Relaxed crystal structures

Ho2V2O7 (Fd-3m), relaxed in r2SCAN:
{"group": "Fd-3m", "origin": 2, "cell": {"a": 9.957}, "sites": [["Ho", "16c", 0, 0, 0], ["V", "16d", 0.5, 0.5, 0.5], ["O", "8a", 0.125, 0.125, 0.125], ["O", "48f", 0.4193, 0.125, 0.125]]}
